Relaxed crystal structures

SrCa2Br6 (R-3), relaxed in r2SCAN+rVV10:
{"group": "R-3", "cell": {"a": 7.489, "c": 18.708}, "sites": [["Ca", "6c", 0, 0, 0.3345], ["Sr", "3a", 0, 0, 0], ["Br", "18f", -0.0024, 0.3468, 0.0837]]}

SrMg2Br6 (P-31m), relaxed in r2SCAN+rVV10:
{"group": "P-31m", "cell": {"a": 6.851, "c": 6.551}, "sites": [["Sr", "1a", 0, 0, 0], ["Mg", "2d", "1/3", "2/3", 0.5], ["Br", "6k", 0.3627, 0, 0.2687]]}

BaSr2Br6 (I4/mmm), relaxed in r2SCAN+rVV10:
{"group": "I4/mmm", "cell": {"a": 5.269, "c": 22.463}, "sites": [["Ba", "2a", 0, 0, 0], ["Sr", "4e", 0, 0, 0.3313], ["Br", "8g", 0, 0.5, 0.0876], ["Br", "4d", 0, 0.5, 0.25]]}

SrCa2Br6 (Pbcn), relaxed in r2SCAN+rVV10:
{"group": "Pbcn", "cell": {"a": 20.271, "b": 8.047, "c": 7.377}, "sites": [["Sr", "4c", 0, 0.1775, 0.25], ["Ca", "8d", 0.1695, 0.3521, 0.7876], ["Br", "8d", 0.0876, 0.4076, 0.4739], ["Br", "8d", 0.0847, 0.0977, 0.9232], ["Br", "8d", 0.2533, 0.1127, 0.6143]]}

SrCa2Br6 (P321), relaxed in r2SCAN+rVV10:
{"group": "P321", "cell": {"a": 12.673, "c": 6.487}, "sites": [["Sr", "1a", 0, 0, 0], ["Sr", "2d", "1/3", "2/3", 0.5033], ["Ca", "3e", 0.3477, 0, 0], ["Ca", "3f", 0.6818, 0, 0.5], ["Br", "6g", 0.1015, 0.2303, 0.253], ["Br", "6g", 0.4345, 0.538, 0.2493], ["Br", "6g", 0.4364, 0.2214, 0.2423]]}

BaCa2Br6 (Pbcn), relaxed in r2SCAN+rVV10:
{"group": "Pbcn", "cell": {"a": 20.797, "b": 7.741, "c": 7.547}, "sites": [["Ba", "4c", 0, 0.2254, 0.25], ["Ca", "8d", 0.1687, 0.3472, 0.8584], ["Br", "8d", 0.0827, 0.4326, 0.5672], ["Br", "8d", 0.0903, 0.0639, 0.9462], ["Br", "8d", 0.2621, 0.1304, 0.6908]]}

SrCa2Br6 (Pbca), relaxed in r2SCAN+rVV10:
{"group": "Pbca", "cell": {"a": 13.83, "b": 7.408, "c": 21.367}, "sites": [["Sr", "8c", 0.1095, 0.4532, 0.0917], ["Ca", "8c", 0.1126, 0.453, 0.4239], ["Ca", "8c", 0.1117, 0.4503, 0.7597], ["Br", "8c", 0.201, 0.1027, 0.0494], ["Br", "8c", 0.2032, 0.1114, 0.387], ["Br", "8c", 0.2078, 0.1189, 0.7218], ["Br", "8c", -0.0329, 0.2561, 0.0011], ["Br", "8c", -0.0276, 0.275, 0.333], ["Br", "8c", -0.0366, 0.2679, 0.6704]]}

SrCa2Br6 (Pbcn), relaxed in r2SCAN+rVV10:
{"group": "Pbcn", "cell": {"a": 20.782, "b": 7.59, "c": 7.368}, "sites": [["Sr", "4c", 0, 0.2245, 0.25], ["Ca", "8d", 0.1662, 0.3399, 0.8528], ["Br", "8d", 0.0795, 0.4329, 0.5606], ["Br", "8d", 0.0853, 0.06, 0.9537], ["Br", "8d", 0.2624, 0.1257, 0.6865]]}

BaCa2Br6 (P21/c), relaxed in r2SCAN+rVV10:
{"group": "P2_1/c", "cell": {"a": 11.654, "b": 7.595, "c": 7.422, "beta": 110.31}, "sites": [["Ba", "2b", 0.5, 0, 0], ["Ca", "4e", 0.1662, 0.0857, 0.2057], ["Br", "4e", 0.045, 0.4, 0.288], ["Br", "4e", 0.3242, 0.6925, 0.7009], ["Br", "4e", 0.3281, 0.3174, 0.0912]]}

BaCa2Br6 (Pnma), relaxed in r2SCAN+rVV10:
{"group": "Pnma", "cell": {"a": 15.741, "b": 10.678, "c": 7.343}, "sites": [["Ba", "4c", 0.0536, 0.25, 0.5507], ["Ca", "8d", 0.135, -0.0046, 0.0681], ["Br", "8d", -0.0285, 0.0475, 0.2504], ["Br", "8d", 0.2073, 0.0697, 0.4078], ["Br", "4c", 0.1466, 0.25, -0.0575], ["Br", "4c", 0.1185, 0.75, 0.215]]}
